Relaxed structures: amorphous Al0.5La0.5O0.91N0.39 on 4H-SiC

The learned potential PET-MAD made the insulator by melting and quenching. DFT then relaxed each cell, the stacks only partly.

A periodic stack with two interfaces, and hydrogen caps where the channel is cut (Al22C120H24La22N20O48Si120), relaxed in r2SCAN:
376
Lattice="9.2284 5.328 0 -9.2284 5.328 0 0 0 46.1309" pbc="T T T"
Si -1.52 2.666 -0.003
Si 0.008 5.333 0.01
Si -1.536 7.933 0.022
Si -4.598 7.95 0.025
Si 1.532 7.986 0.011
Si -3.068 5.279 0.095
Si 6.163 5.287 0.051
Si 3.117 5.299 0.154
C -7.702 4.446 0.534
C 0.024 1.771 0.572
C -4.624 4.407 0.61
C -1.513 4.422 0.643
C -6.15 7.088 0.603
C 0.007 7.097 0.635
C 6.165 7.087 0.582
C -1.519 9.736 0.582
C 1.542 4.435 0.659
C 4.648 4.405 0.691
C -3.068 7.068 0.671
C 3.071 7.099 0.661
Si -3.075 1.775 2.501
Si 0.009 1.772 2.486
Si -7.695 4.446 2.471
Si -4.622 4.432 2.502
Si -1.529 4.435 2.528
Si 1.534 4.435 2.533
Si -6.155 7.099 2.499
Si -3.077 7.099 2.537
Si 0.002 7.103 2.523
Si 3.075 7.109 2.532
Si -1.528 9.762 2.499
Si 4.623 4.43 2.552
C -1.538 0.888 3.142
C 1.538 0.888 3.142
C -6.152 3.552 3.142
C -3.076 3.552 3.142
C 0 3.552 3.142
C 3.076 3.552 3.142
C 6.152 3.552 3.142
C -4.614 6.216 3.142
C -1.538 6.216 3.142
C 1.538 6.216 3.142
C 4.614 6.216 3.142
C 0 8.88 3.142
Si -1.538 0.888 5.036
Si 1.538 0.888 5.036
Si -6.152 3.552 5.036
Si -3.076 3.552 5.036
Si 0 3.552 5.036
Si 3.076 3.552 5.036
Si 6.152 3.552 5.036
Si -4.614 6.216 5.036
Si -1.538 6.216 5.036
Si 1.538 6.216 5.036
Si 4.614 6.216 5.036
Si 0 8.88 5.036
C -3.076 1.776 5.666
C 0 1.776 5.666
C 3.076 1.776 5.666
C -7.69 4.44 5.666
C -4.614 4.44 5.666
C -1.538 4.44 5.666
C 1.538 4.44 5.666
C 4.614 4.44 5.666
C 7.69 4.44 5.666
C -3.076 7.104 5.666
C 0 7.104 5.666
C 3.076 7.104 5.666
Si -3.076 1.776 7.554
Si 0 1.776 7.554
Si 3.076 1.776 7.554
Si -7.69 4.44 7.554
Si -4.614 4.44 7.554
Si -1.538 4.44 7.554
Si 1.538 4.44 7.554
Si 4.614 4.44 7.554
Si 7.69 4.44 7.554
Si -3.076 7.104 7.554
Si 0 7.104 7.554
Si 3.076 7.104 7.554
C 0 0 8.178
C -4.614 2.664 8.178
C -1.538 2.664 8.178
C 1.538 2.664 8.178
C 4.614 2.664 8.178
C -6.152 5.328 8.178
C -3.076 5.328 8.178
C 0 5.328 8.178
C 3.076 5.328 8.178
C 6.152 5.328 8.178
C -1.538 7.992 8.178
C 1.538 7.992 8.178
Si 0 0 10.071
Si -4.614 2.664 10.071
Si -1.538 2.664 10.071
Si 1.538 2.664 10.071
Si 4.614 2.664 10.071
Si -6.152 5.328 10.071
Si -3.076 5.328 10.071
Si 0 5.328 10.071
Si 3.076 5.328 10.071
Si 6.152 5.328 10.071
Si -1.538 7.992 10.071
Si 1.538 7.992 10.071
C -3.076 1.776 10.702
C 0 1.776 10.702
C 3.076 1.776 10.702
C -7.69 4.44 10.702
C -4.614 4.44 10.702
C -1.538 4.44 10.702
C 1.538 4.44 10.702
C 4.614 4.44 10.702
C 7.69 4.44 10.702
C -3.076 7.104 10.702
C 0 7.104 10.702
C 3.076 7.104 10.702
H -3.076 1.776 11.772
H 0 1.776 11.772
H 3.076 1.776 11.772
H -7.69 4.44 11.772
H -4.614 4.44 11.772
H -1.538 4.44 11.772
H 1.538 4.44 11.772
H 4.614 4.44 11.772
H 7.69 4.44 11.772
H -3.076 7.104 11.772
H 0 7.104 11.772
H 3.076 7.104 11.772
H -3.076 1.776 15.632
H 0 1.776 15.632
H 3.076 1.776 15.632
H -7.69 4.44 15.632
H -4.614 4.44 15.632
H -1.538 4.44 15.632
H 1.538 4.44 15.632
H 4.614 4.44 15.632
H 7.69 4.44 15.632
H -3.076 7.104 15.632
H 0 7.104 15.632
H 3.076 7.104 15.632
C -3.076 1.776 16.702
C 0 1.776 16.702
C 3.076 1.776 16.702
C -7.69 4.44 16.702
C -4.614 4.44 16.702
C -1.538 4.44 16.702
C 1.538 4.44 16.702
C 4.614 4.44 16.702
C 7.69 4.44 16.702
C -3.076 7.104 16.702
C 0 7.104 16.702
C 3.076 7.104 16.702
Si 0 0 17.333
Si -4.614 2.664 17.333
Si -1.538 2.664 17.333
Si 1.538 2.664 17.333
Si 4.614 2.664 17.333
Si -6.152 5.328 17.333
Si -3.076 5.328 17.333
Si 0 5.328 17.333
Si 3.076 5.328 17.333
Si 6.152 5.328 17.333
Si -1.538 7.992 17.333
Si 1.538 7.992 17.333
C 0 0 19.227
C -4.614 2.664 19.227
C -1.538 2.664 19.227
C 1.538 2.664 19.227
C 4.614 2.664 19.227
C -6.152 5.328 19.227
C -3.076 5.328 19.227
C 0 5.328 19.227
C 3.076 5.328 19.227
C 6.152 5.328 19.227
C -1.538 7.992 19.227
C 1.538 7.992 19.227
Si -3.076 1.776 19.85
Si 0 1.776 19.85
Si 3.076 1.776 19.85
Si -7.69 4.44 19.85
Si -4.614 4.44 19.85
Si -1.538 4.44 19.85
Si 1.538 4.44 19.85
Si 4.614 4.44 19.85
Si 7.69 4.44 19.85
Si -3.076 7.104 19.85
Si 0 7.104 19.85
Si 3.076 7.104 19.85
C -3.076 1.776 21.738
C 0 1.776 21.738
C 3.076 1.776 21.738
C -7.69 4.44 21.738
C -4.614 4.44 21.738
C -1.538 4.44 21.738
C 1.538 4.44 21.738
C 4.614 4.44 21.738
C 7.69 4.44 21.738
C -3.076 7.104 21.738
C 0 7.104 21.738
C 3.076 7.104 21.738
Si -1.538 0.888 22.369
Si 1.538 0.888 22.369
Si -6.152 3.552 22.369
Si -3.076 3.552 22.369
Si 0 3.552 22.369
Si 3.076 3.552 22.369
Si 6.152 3.552 22.369
Si -4.614 6.216 22.369
Si -1.538 6.216 22.369
Si 1.538 6.216 22.369
Si 4.614 6.216 22.369
Si 0 8.88 22.369
C -1.538 0.888 24.262
C 1.538 0.888 24.262
C -6.152 3.552 24.262
C -3.076 3.552 24.262
C 0 3.552 24.262
C 3.076 3.552 24.262
C 6.152 3.552 24.262
C -4.614 6.216 24.262
C -1.538 6.216 24.262
C 1.538 6.216 24.262
C 4.614 6.216 24.262
C 0 8.88 24.262
Si -3.072 1.775 24.888
Si -0.015 1.765 24.913
Si 3.069 1.776 24.881
Si -7.694 4.448 24.917
Si -1.541 4.439 24.891
Si 1.549 4.445 24.882
Si 4.61 4.44 24.888
Si -4.618 4.455 24.879
Si -3.075 7.109 24.907
Si -0.004 7.111 24.88
Si 3.075 7.097 24.878
Si -1.532 9.764 24.928
C 3.078 7.102 26.75
C -3.089 1.789 26.777
C -0.053 1.762 26.805
C 3.04 1.798 26.758
C 4.617 4.439 26.766
C -7.7 4.458 26.823
C -4.62 4.491 26.756
C -1.546 4.454 26.791
C 1.558 4.461 26.756
C -3.084 7.121 26.828
C -0.003 7.117 26.755
C -1.538 9.759 26.839
Si -4.635 2.704 27.274
Si 1.463 2.689 27.318
Si 0.013 5.331 27.312
Si 1.548 8.005 27.344
Si 4.576 2.68 27.37
Si -3.068 5.35 27.415
Si 6.142 5.331 27.387
Si -1.569 2.682 27.452
Si 3.127 5.328 27.487
Si -6.181 5.366 27.451
Si -1.518 7.979 27.471
Si -0.016 10.637 27.599
O -4.664 2.925 28.915
O 1.429 2.648 28.956
O 4.402 2.688 29.044
O 6.044 5.346 29.015
O 0.145 5.366 28.954
O 1.559 7.844 28.989
O -1.635 2.753 29.1
O -3.12 5.294 29.099
O -1.488 7.84 29.135
N -6.069 5.51 29.188
N 3.186 5.455 29.218
N -0.017 10.553 29.311
Al 2.868 1.942 29.624
Al -4.635 4.534 29.647
Al 1.596 6.174 29.639
La 4.828 6.673 30.511
La -3.072 8.83 30.5
La -0.421 1.712 30.635
La -1.16 5.483 30.905
La 0.505 8.838 30.865
O 2.401 2.276 31.299
O -4.633 4.073 31.331
N 1.094 6.344 31.354
O 6.842 5.459 31.544
O -0.008 3.879 32.245
O -1.584 7.584 32.159
La 2.191 4.532 32.335
La -5.822 6.038 32.575
O -4.321 8.047 32.644
O -7.767 4.639 32.727
N -2.538 2.564 32.893
Al -3.829 3.794 32.883
Al 6.373 6.144 33.099
N 4.427 5.921 33.212
Al -2.917 7.147 33.237
N -3.132 5.373 33.433
O -5.288 3.586 33.973
La -1.038 3.647 34.272
Al 3.571 7.185 34.266
Al 2.024 9.475 34.333
O 7.254 5.263 34.355
O 1.822 7.576 34.369
La 4.855 4.151 34.857
O -2.822 7.706 34.924
N -6.388 5.93 34.98
N 2.171 3.862 35.113
La -0.408 7.725 35.058
Al 1.825 2.125 35.628
O -0.042 1.87 35.683
Al 8.42 5.531 35.662
O -1.162 5.524 35.821
N 0.709 9.752 35.845
La -3.767 5.518 35.909
O 3.877 6.772 35.98
O -3.103 3.308 36.566
Al -6.945 5.186 36.658
La 2.062 5.361 36.935
Al 4.553 7.977 37.121
O 4.473 4.269 37.197
N 7.351 5.358 37.168
O 2.235 1.575 37.378
O 0.092 7.241 37.43
N -5.75 4.104 37.556
Al -1.099 5.937 37.559
La -1.344 2.335 37.899
Al 5.724 5.267 37.95
O -0.165 4.558 38.229
N -2.768 6.467 38.21
O 5.029 6.833 38.459
La -0.795 9.119 38.719
La 3.989 2.652 38.817
O 2.579 4.696 39.28
O 5.987 4.353 39.519
O -0.473 0.779 39.57
La -6.514 4.326 39.848
O -1.698 3.207 40.232
La -2.962 5.382 40.219
O -5.614 6.369 40.392
La 0.526 4.325 40.47
O 0.806 8.602 40.48
La 3.856 6.203 40.65
Al -1.156 1.629 40.943
O -0.831 5.934 41.105
O -5.003 3.208 41.173
Al 6.138 4.51 41.292
N 4.436 4.269 41.939
N 6.731 6.222 41.935
O 0.168 2.273 41.989
O -1.845 9.031 42.223
O -3.547 6.296 42.297
O 1.989 5.995 42.464
La 0.016 7.613 42.502
La -5.946 6.883 42.762
La -3.314 3.421 42.949
Al 7.469 5.168 43.332
Al 0.03 1.971 43.736
Al 4.606 4.342 43.757
Al 1.608 4.67 43.865
Al -3.061 6.916 43.858
Al 2.981 6.952 43.889
N -0.219 0.193 44.244
N 1.539 2.854 44.31
O -6.101 5.386 44.407
N 4.476 7.845 44.356
N -4.476 7.962 44.433
O -1.458 2.717 44.456
O 6.09 5.119 44.498
O 0.138 5.371 44.487
O -1.597 7.728 44.501
O 1.583 7.849 44.479
N 3.192 5.25 44.565
O -3.005 5.301 44.591
Si -6.138 5.317 46.031
Si 9.205 5.334 45.973
Si 1.578 2.687 46.079
Si 4.597 7.959 46.07

A periodic stack with two interfaces, and hydrogen caps where the channel is cut (Al22C120H24La22N20O48Si120), relaxed in r2SCAN:
376
Lattice="9.2284 5.328 0 -9.2284 5.328 0 0 0 46.1021" pbc="T T T"
Si -4.599 7.993 0.035
Si -1.529 7.999 0.022
Si -3.038 5.344 0.051
Si 3.079 5.331 0.103
Si 1.533 7.968 0.066
C 7.701 4.47 0.526
C 0.015 1.79 0.581
C -4.577 4.447 0.625
C -1.529 4.424 0.596
C 1.527 4.449 0.614
C -6.143 7.101 0.642
C -3.061 7.111 0.637
C -0.014 7.089 0.642
C 6.147 7.103 0.639
C 1.561 9.753 0.618
C 4.609 4.441 0.664
C 3.081 7.098 0.659
Si -3.076 1.776 2.512
Si 0.004 1.776 2.486
Si -7.689 4.44 2.506
Si -4.606 4.441 2.516
Si -1.534 4.435 2.505
Si 1.53 4.439 2.515
Si 4.613 4.442 2.536
Si 7.697 4.45 2.478
Si -6.154 7.101 2.515
Si -3.076 7.103 2.528
Si -0.004 7.097 2.52
Si 3.081 7.102 2.534
C -1.538 0.888 3.142
C 1.538 0.888 3.142
C -6.152 3.552 3.142
C -3.076 3.552 3.142
C 0 3.552 3.142
C 3.076 3.552 3.142
C 6.152 3.552 3.142
C -4.614 6.216 3.142
C -1.538 6.216 3.142
C 1.538 6.216 3.142
C 4.614 6.216 3.142
C 0 8.88 3.142
Si -1.538 0.888 5.036
Si 1.538 0.888 5.036
Si -6.152 3.552 5.036
Si -3.076 3.552 5.036
Si 0 3.552 5.036
Si 3.076 3.552 5.036
Si 6.152 3.552 5.036
Si -4.614 6.216 5.036
Si -1.538 6.216 5.036
Si 1.538 6.216 5.036
Si 4.614 6.216 5.036
Si 0 8.88 5.036
C -3.076 1.776 5.666
C 0 1.776 5.666
C 3.076 1.776 5.666
C -7.69 4.44 5.666
C -4.614 4.44 5.666
C -1.538 4.44 5.666
C 1.538 4.44 5.666
C 4.614 4.44 5.666
C 7.69 4.44 5.666
C -3.076 7.104 5.666
C 0 7.104 5.666
C 3.076 7.104 5.666
Si -3.076 1.776 7.554
Si 0 1.776 7.554
Si 3.076 1.776 7.554
Si -7.69 4.44 7.554
Si -4.614 4.44 7.554
Si -1.538 4.44 7.554
Si 1.538 4.44 7.554
Si 4.614 4.44 7.554
Si 7.69 4.44 7.554
Si -3.076 7.104 7.554
Si 0 7.104 7.554
Si 3.076 7.104 7.554
C 0 0 8.178
C -4.614 2.664 8.178
C -1.538 2.664 8.178
C 1.538 2.664 8.178
C 4.614 2.664 8.178
C -6.152 5.328 8.178
C -3.076 5.328 8.178
C 0 5.328 8.178
C 3.076 5.328 8.178
C 6.152 5.328 8.178
C -1.538 7.992 8.178
C 1.538 7.992 8.178
Si 0 0 10.071
Si -4.614 2.664 10.071
Si -1.538 2.664 10.071
Si 1.538 2.664 10.071
Si 4.614 2.664 10.071
Si -6.152 5.328 10.071
Si -3.076 5.328 10.071
Si 0 5.328 10.071
Si 3.076 5.328 10.071
Si 6.152 5.328 10.071
Si -1.538 7.992 10.071
Si 1.538 7.992 10.071
C -3.076 1.776 10.702
C 0 1.776 10.702
C 3.076 1.776 10.702
C -7.69 4.44 10.702
C -4.614 4.44 10.702
C -1.538 4.44 10.702
C 1.538 4.44 10.702
C 4.614 4.44 10.702
C 7.69 4.44 10.702
C -3.076 7.104 10.702
C 0 7.104 10.702
C 3.076 7.104 10.702
H -3.076 1.776 11.772
H 0 1.776 11.772
H 3.076 1.776 11.772
H -7.69 4.44 11.772
H -4.614 4.44 11.772
H -1.538 4.44 11.772
H 1.538 4.44 11.772
H 4.614 4.44 11.772
H 7.69 4.44 11.772
H -3.076 7.104 11.772
H 0 7.104 11.772
H 3.076 7.104 11.772
H -3.076 1.776 15.632
H 0 1.776 15.632
H 3.076 1.776 15.632
H -7.69 4.44 15.632
H -4.614 4.44 15.632
H -1.538 4.44 15.632
H 1.538 4.44 15.632
H 4.614 4.44 15.632
H 7.69 4.44 15.632
H -3.076 7.104 15.632
H 0 7.104 15.632
H 3.076 7.104 15.632
C -3.076 1.776 16.702
C 0 1.776 16.702
C 3.076 1.776 16.702
C -7.69 4.44 16.702
C -4.614 4.44 16.702
C -1.538 4.44 16.702
C 1.538 4.44 16.702
C 4.614 4.44 16.702
C 7.69 4.44 16.702
C -3.076 7.104 16.702
C 0 7.104 16.702
C 3.076 7.104 16.702
Si 0 0 17.333
Si -4.614 2.664 17.333
Si -1.538 2.664 17.333
Si 1.538 2.664 17.333
Si 4.614 2.664 17.333
Si -6.152 5.328 17.333
Si -3.076 5.328 17.333
Si 0 5.328 17.333
Si 3.076 5.328 17.333
Si 6.152 5.328 17.333
Si -1.538 7.992 17.333
Si 1.538 7.992 17.333
C 0 0 19.227
C -4.614 2.664 19.227
C -1.538 2.664 19.227
C 1.538 2.664 19.227
C 4.614 2.664 19.227
C -6.152 5.328 19.227
C -3.076 5.328 19.227
C 0 5.328 19.227
C 3.076 5.328 19.227
C 6.152 5.328 19.227
C -1.538 7.992 19.227
C 1.538 7.992 19.227
Si -3.076 1.776 19.85
Si 0 1.776 19.85
Si 3.076 1.776 19.85
Si -7.69 4.44 19.85
Si -4.614 4.44 19.85
Si -1.538 4.44 19.85
Si 1.538 4.44 19.85
Si 4.614 4.44 19.85
Si 7.69 4.44 19.85
Si -3.076 7.104 19.85
Si 0 7.104 19.85
Si 3.076 7.104 19.85
C -3.076 1.776 21.738
C 0 1.776 21.738
C 3.076 1.776 21.738
C -7.69 4.44 21.738
C -4.614 4.44 21.738
C -1.538 4.44 21.738
C 1.538 4.44 21.738
C 4.614 4.44 21.738
C 7.69 4.44 21.738
C -3.076 7.104 21.738
C 0 7.104 21.738
C 3.076 7.104 21.738
Si -1.538 0.888 22.369
Si 1.538 0.888 22.369
Si -6.152 3.552 22.369
Si -3.076 3.552 22.369
Si 0 3.552 22.369
Si 3.076 3.552 22.369
Si 6.152 3.552 22.369
Si -4.614 6.216 22.369
Si -1.538 6.216 22.369
Si 1.538 6.216 22.369
Si 4.614 6.216 22.369
Si 0 8.88 22.369
C -1.538 0.888 24.262
C 1.538 0.888 24.262
C -6.152 3.552 24.262
C -3.076 3.552 24.262
C 0 3.552 24.262
C 3.076 3.552 24.262
C 6.152 3.552 24.262
C -4.614 6.216 24.262
C -1.538 6.216 24.262
C 1.538 6.216 24.262
C 4.614 6.216 24.262
C 0 8.88 24.262
Si 3.074 7.103 24.844
Si -0.002 1.772 24.903
Si 3.075 1.775 24.907
Si -7.693 4.444 24.878
Si -1.537 4.444 24.92
Si 1.543 4.434 24.903
Si 4.618 4.43 24.896
Si -4.617 4.451 24.869
Si -3.079 7.104 24.919
Si -0.003 7.101 24.888
Si 6.153 7.098 24.895
Si -1.543 9.759 24.9
C -7.702 4.452 26.741
C -4.627 4.468 26.741
C 3.068 7.111 26.682
C -0.016 1.759 26.805
C 3.067 1.771 26.822
C 1.559 4.424 26.813
C 4.612 4.415 26.773
C -3.086 7.095 26.835
C -0.003 7.09 26.766
C 6.139 7.101 26.804
C -1.555 9.739 26.779
C -1.531 4.448 26.86
Si -4.656 2.69 27.26
Si 3.115 5.371 27.346
Si 1.534 7.995 27.337
Si -1.542 2.647 27.421
Si 1.518 2.631 27.442
Si -6.181 5.322 27.383
Si 0.056 5.344 27.43
Si 6.136 5.286 27.448
Si -1.525 7.968 27.441
Si -0.029 10.609 27.406
Si 4.605 2.658 27.477
Si -3.111 5.322 27.457
O -4.794 2.852 28.904
O 3.232 5.53 28.966
N 1.62 8.037 29.005
O -0.073 10.529 29.025
O -1.571 2.642 29.095
O 1.492 2.565 29.108
O -6.172 5.212 29.079
O -3.215 5.254 29.125
O 0.204 5.359 29.098
O -1.466 7.881 29.084
O -4.672 7.954 29.14
N 6.099 5.24 29.151
Al 3.017 8.84 29.73
La 5.835 7.082 30.281
La 2.646 4.097 30.396
La -1.38 4.607 30.455
La 0.452 7.524 30.689
La -2.728 9 30.67
La 0.391 1.063 30.773
La -4.785 6.11 30.828
N 3.152 8.709 31.543
O -2.059 6.741 31.686
O 4.34 2.968 31.794
O 1.778 5.873 31.87
N -0.413 3.028 32.015
O 7.185 5.849 31.956
O 0.312 9.536 32.196
O -6.85 6.061 32.433
Al -7.184 4.319 32.666
O -3.298 2.907 32.834
Al -1.725 2.036 32.902
O -4.079 5.68 33.412
Al -2.476 6.534 33.385
La 3.646 7.012 33.351
La 0.656 4.741 33.516
La 3.663 2.392 33.957
Al -3.195 4.207 34.1
O 3.356 4.89 34.101
N -1.58 5.164 34.165
O 1.834 8.605 34.226
O -2.682 8.055 34.294
La -0.807 9.79 34.308
N -1.392 1.436 34.585
O 1.496 3.048 34.883
Al 0.216 1.958 35.282
N -3.295 3.423 35.745
O -8.418 5.68 35.727
O 0.866 6.183 35.744
Al 1.715 7.743 35.82
O 3.391 7.175 35.943
Al -3.011 8.045 36.096
Al -2.198 1.957 36.212
N 4.374 2.979 36.363
La 2.914 4.789 36.465
La -1.306 5.026 36.515
O -1.591 9.036 36.589
Al -4.524 2.652 36.878
N -0.415 2.435 37.029
N -3.035 6.457 37.011
O 1.204 8.572 37.31
Al 0.75 0.972 37.406
N 5.907 6.673 37.573
Al -4.863 6.85 37.568
O -6.673 6.21 37.784
O -5.43 3.699 37.974
Al -0.484 8.893 37.989
Al -7.02 4.413 38.355
Al -2.566 6.5 38.821
N 0.151 10.546 38.753
O 2.984 4.79 39.001
O -2.124 4.727 39.099
N -1.023 7.52 39.126
La 5.364 5.163 39.337
La -1.393 2.389 39.387
N -4.348 6.805 39.391
La -4.359 4.287 40.005
O -6.925 4.455 40.129
La 1.064 5.84 40.18
La 2.953 2.541 40.402
O 5.616 7.182 40.521
O 0.513 3.666 40.554
Al -8.669 5.299 40.624
Al -1.375 8.099 40.829
O 6.595 4.002 41.002
O -0.774 1.097 41.261
O 0.022 9.099 41.443
O -7.508 6.294 41.925
O -1.441 6.696 41.931
O 3.546 3.865 42.076
N 2.151 6.612 42.062
O -4.7 4.13 42.17
La 2.136 8.968 42.599
La 4.66 6.587 42.709
La -0.159 2.975 42.81
La 7.643 4.699 43.122
Al -1.536 6.334 43.63
Al 1.53 6.157 43.712
Al -7.392 6.288 43.736
Al 3.303 3.578 43.755
Al -4.46 4.475 43.858
N 1.75 2.711 44.314
N -8.925 5.421 44.279
N -0.052 5.36 44.255
O -1.621 2.592 44.421
N -4.674 2.745 44.398
N -6.004 5.319 44.373
O -2.982 5.403 44.406
O 4.632 2.797 44.52
O 2.986 5.269 44.482
O 5.919 5.414 44.456
O 1.503 7.736 44.538
O -1.561 7.899 44.465
Si -0.016 5.312 46.034
Si -9.151 5.352 45.993
Si -1.561 2.634 46.052
Si 1.568 2.679 46.074
Si -6.115 5.319 46.095
Si 6.102 5.358 46.093
Si 4.613 7.979 46.084
